Relaxed structures from a DFT study of the gas-phase reaction WCl5 + Si(OH)(CH3)(OSiH3)2 → W(OSi(CH3)(OSiH3)2)Cl4 + HCl; second reactant: a molecular model of a silanol beside a methyl, surface modeled: a low-k organosilicate

They can include metastable forms and fragments. Learned potentials proposed many of the starting structures.

A free molecule (1 C, 4 Cl, 9 H, 3 O, 3 Si and 1 W atoms, doublet), relaxed in ωB97X-D3(BJ):
21
pbc="F F F"
W 1.668 1.257 1.486
C -2.704 0.075 0.831
H -2.951 1.119 1.078
H -3.442 -0.292 0.102
H -2.787 -0.532 1.745
Si -1.014 -0.036 0.13
O 0.047 0.522 1.343
O -0.562 -1.545 -0.192
Si 0.598 -2.7 0.023
H 1.457 -2.776 -1.178
H 1.396 -2.38 1.231
H -0.109 -3.99 0.22
O -0.806 0.952 -1.122
Si -0.083 1.056 -2.607
H 0.511 -0.252 -2.972
H 0.943 2.119 -2.575
H -1.145 1.408 -3.582
Cl 2.059 3.208 0.418
Cl 3.24 0.13 2.657
Cl 2.47 0.187 -0.427
Cl 1.212 2.468 3.39

The reactants' complex (1 C, 5 Cl, 10 H, 3 O, 3 Si and 1 W atoms, doublet), relaxed in ωB97X-D3(BJ):
23
pbc="F F F"
W 1.751 2.206 0.969
Cl 2.602 4.281 1.021
Cl 3.572 1.264 2.055
Cl 0.621 2.308 2.945
Cl 2.612 1.589 -1.041
Cl -0.189 2.902 -0.119
C -1.87 0.039 1.265
H -1.986 1.126 1.158
H -1.762 -0.199 2.334
H -2.781 -0.453 0.889
Si -0.409 -0.564 0.337
O 0.997 0.161 0.968
H 1.651 -0.443 1.347
O -0.116 -2.14 0.595
Si 0.054 -3.457 -0.39
H -1.106 -3.547 -1.311
H 1.308 -3.339 -1.174
H 0.108 -4.655 0.479
O -0.437 -0.287 -1.245
Si -1.023 0.624 -2.491
H 0.021 1.553 -2.971
H -2.233 1.358 -2.051
H -1.388 -0.325 -3.572
